Relaxed crystal structures

MnV5O6 (C2/m), relaxed in PBE+U:
{"group": "C2/m", "cell": {"a": 5.413, "b": 9.438, "c": 5.329, "beta": 110.16}, "sites": [["Mn", "2a", 0, 0, 0], ["V", "4g", 0, 0.3334, 0], ["V", "2d", 0, 0.5, 0.5], ["V", "4h", 0, 0.1681, 0.5], ["O", "4i", 0.747, 0, 0.2539], ["O", "8j", 0.2526, 0.1687, 0.2524]]}

MnV6O7 (R-3), relaxed in r2SCAN+U:
{"group": "R-3", "cell": {"a": 8.346, "c": 7.073}, "sites": [["Mn", "3a", 0, 0, 0], ["V", "18f", 0.4276, 0.1431, -0.0003], ["O", "3b", 0, 0, 0.5], ["O", "18f", 0.0485, 0.2409, 0.17]]}
